Trigonal NbBSe from first principles

The starting structure is a guess, made by putting other elements into another crystal's structure, and relaxing or resizing it with learned potentials.

How was it computed?
VASP relaxed the cell in r2SCAN+D3(BJ), with PBE PAW potentials (B, Se, Nb_sv), a 520 eV cutoff, Gaussian smearing of 0.1 eV.

Computing times, on virtual CPUs of a shared Intel Xeon server
Method | k-points | One run
r2SCAN+D3(BJ) (VASP) | 12×12×12 | not given
MS-PBEl (VASP) | 12×12×12 | not given
PBEsol+DMFT (w2dynamics) | 12×12×12 | 14 min on 8 CPUs
One run is the wall time to compute the 6-atom cell from scratch, at fixed geometry with those k-points, plus any analysis of its bands, orbitals and charges, which differs between methods. DMFT's k-points and times are for primitive cells, which can have fewer atoms, and one run covers its bands and all the iterations of its loop.

The density of states is a broadened average over interpolated bands, and can be 20% or more from the value at the Fermi level itself.

Where are the atoms?
The crystal is trigonal (R-3m). Its primitive cell in extended XYZ format, in Å:
6
Lattice="3.2387 0 0 -1.6194 -2.8048 0 0 1.8699 -9.875" pbc="T T T"
B 1.619 0.935 -9.866
B 0 -1.87 -0.009
Se 1.619 -0.935 -3.342
Se 0 0 -6.533
Nb 1.619 -0.935 -8.318
Nb 0 0 -1.557

What does the calculation predict?
Formation energy (eV/atom): r2SCAN+D3(BJ) gives −0.930
Volume per atom (Å³): r2SCAN+D3(BJ) gives 14.95
Density of states at E_F (states/eV per atom): r2SCAN+D3(BJ) gives 0.22

It has no band gap in r2SCAN+D3(BJ), and the states at the Fermi level are mainly Nb d. Dynamical mean-field theory (PBEsol+DMFT in w2dynamics; U = 3 eV and J = 0.48 eV on Nb d; a static U of 3 eV on Se p) describes the paramagnet at 600 K. Such results depend on U and J, and some true Mott insulators stay metals. The paramagnet is a Fermi liquid. It has a mass enhancement of 1.1 and no large unscreened d moment.